Relaxed structures from a DFT study of HfCl4 adsorbed on a free monolayer of h-BN

They can include metastable forms and reference structures, such as a clean host or a free molecule. Learned potentials proposed many of the starting structures, and made any amorphous part.

A slab (B25Cl4HfN25), relaxed in r2SCAN+rVV10 with the first atom held:
55
Lattice="12.5026 0 0 -6.2513 10.8276 0 0 0 21" pbc="T T F"
B 0 1.444 5.028
N 1.25 0.722 5.034
N 3.751 0.722 5.032
N 6.251 0.722 5.03
N 8.752 0.722 5.028
N 11.252 0.722 5.033
B 2.501 1.444 5.031
B 5.001 1.444 5.031
B 7.502 1.444 5.027
B 10.002 1.444 5.022
N 0 2.888 5.012
N 2.5 2.888 5.026
N 5.001 2.888 5.031
N 7.502 2.888 5.022
N 10.002 2.888 5.003
B -1.25 3.607 5.018
B 1.25 3.609 5.014
B 3.751 3.609 5.028
B 6.251 3.609 5.027
B 8.752 3.609 5.01
N -1.25 5.053 5.044
N 1.25 5.053 5.003
N 3.751 5.053 5.028
N 6.251 5.053 5.028
N 8.752 5.053 5.006
B -2.503 5.776 5.015
B 0.002 5.776 5.016
B 2.501 5.775 5.02
B 5.001 5.775 5.033
B 7.502 5.775 5.021
N -2.5 7.219 5
N 0 7.219 5.007
N 2.5 7.218 5.029
N 5.001 7.219 5.038
N 7.502 7.218 5.028
B -3.751 7.94 5.019
B -1.25 7.94 5.01
B 1.25 7.94 5.022
B 3.751 7.94 5.037
B 6.251 7.94 5.037
N -3.751 9.384 5.029
N -1.25 9.384 5.022
N 1.25 9.384 5.029
N 3.751 9.384 5.039
N 6.251 9.384 5.04
B -5.001 10.106 5.036
B -2.501 10.106 5.028
B 0 10.106 5.027
B 2.501 10.106 5.034
B 5.001 10.106 5.04
Cl -1.374 2.85 8.361
Cl 0.693 6.025 8.359
Cl -3.092 6.229 8.353
Hf -1.259 5.036 9.076
Cl -1.262 5.04 11.375

A slab (B25Cl4HfN25), relaxed in r2SCAN+rVV10 with the first atom held:
55
Lattice="12.5026 0 0 -6.2513 10.8276 0 0 0 21" pbc="T T F"
B 0 1.444 5.028
N 3.753 0.721 5.022
N 6.254 0.721 5.038
N 8.754 0.721 5.033
N 11.255 0.721 5.005
B 2.505 1.445 5.025
B 5.004 1.444 5.032
B 7.504 1.443 5.04
B 10.004 1.443 5.024
N 0.003 2.887 5.026
N 2.503 2.887 5.002
N 5.003 2.887 5.034
N 7.504 2.887 5.044
N 10.005 2.887 5.037
B -1.248 3.609 5.035
B 1.253 3.609 5.02
B 3.753 3.609 5.022
B 6.254 3.609 5.043
B 8.754 3.609 5.044
N -1.248 5.052 5.039
N 1.253 5.052 5.031
N 3.753 5.052 5.032
N 6.254 5.053 5.044
N 8.754 5.052 5.044
B -2.498 5.774 5.04
B 0.002 5.774 5.037
B 2.503 5.774 5.034
B 5.004 5.774 5.039
B 7.504 5.774 5.043
N -2.498 7.218 5.033
N 0.002 7.218 5.039
N 2.503 7.218 5.038
N 5.004 7.218 5.038
N 7.504 7.218 5.035
B -3.748 7.94 5.022
B -1.248 7.94 5.034
B 1.253 7.94 5.039
B 3.753 7.94 5.036
B 6.254 7.94 5.033
N -3.748 9.383 5.002
N -1.248 9.384 5.03
N 1.253 9.384 5.038
N 3.753 9.384 5.031
N 6.254 9.384 5.024
B -4.998 10.103 5.025
B -2.498 10.105 5.019
B 0.002 10.105 5.036
B 2.503 10.105 5.034
B 5.003 10.106 5.02
N 1.253 0.721 5.055
Cl -0.815 1.417 8.368
Cl 2.899 2.178 8.372
Cl -4.549 9.41 8.379
Hf 1.26 0.728 9.09
Cl 1.256 0.735 11.389

A slab (B25Cl4HfN25), relaxed in r2SCAN+rVV10 with the first atom held:
55
Lattice="12.5026 0 0 -6.2513 10.8276 0 0 0 21" pbc="T T F"
B 0 1.444 5.028
N 1.25 0.723 5.047
N 11.253 0.723 5.013
B 10.003 1.443 5.039
N 0 2.888 5.03
B -1.249 3.611 5.031
B 1.251 3.611 5.046
B 8.751 3.612 5.04
N -1.25 5.054 5.033
N 1.25 5.054 5.048
N 8.752 5.054 5.017
B -2.501 5.776 5.033
B 0.001 5.776 5.049
B 7.502 5.776 5.041
N 7.502 7.22 5.05
N 6.252 9.385 5.048
B 5.002 10.107 5.039
N 3.751 0.723 5.071
N 6.252 0.723 5.075
N 8.753 0.723 5.055
B 2.501 1.445 5.06
B 5.002 1.445 5.074
B 7.502 1.445 5.064
N 2.501 2.889 5.06
N 5.001 2.889 5.071
N 7.502 2.889 5.056
N 10.003 2.889 5.05
B 3.751 3.611 5.068
B 6.252 3.611 5.063
N 3.751 5.054 5.067
N 6.252 5.054 5.058
B 2.501 5.776 5.062
B 5.001 5.776 5.064
N -2.5 7.22 5.051
N 0 7.219 5.063
N 2.501 7.22 5.068
N 5.001 7.22 5.062
B -3.751 7.941 5.053
B -1.25 7.941 5.063
B 1.251 7.941 5.069
B 3.751 7.941 5.064
B 6.252 7.941 5.055
N -3.75 9.385 5.06
N -1.25 9.385 5.072
N 1.251 9.385 5.072
N 3.751 9.385 5.057
B -5.001 10.107 5.051
B -2.5 10.107 5.068
B 0 10.107 5.075
B 2.501 10.107 5.062
Cl 10.677 1.107 8.398
Cl 0.089 4.371 8.384
Cl 8.808 4.398 8.402
Hf -1.807 3.293 9.122
Cl -1.795 3.297 11.421
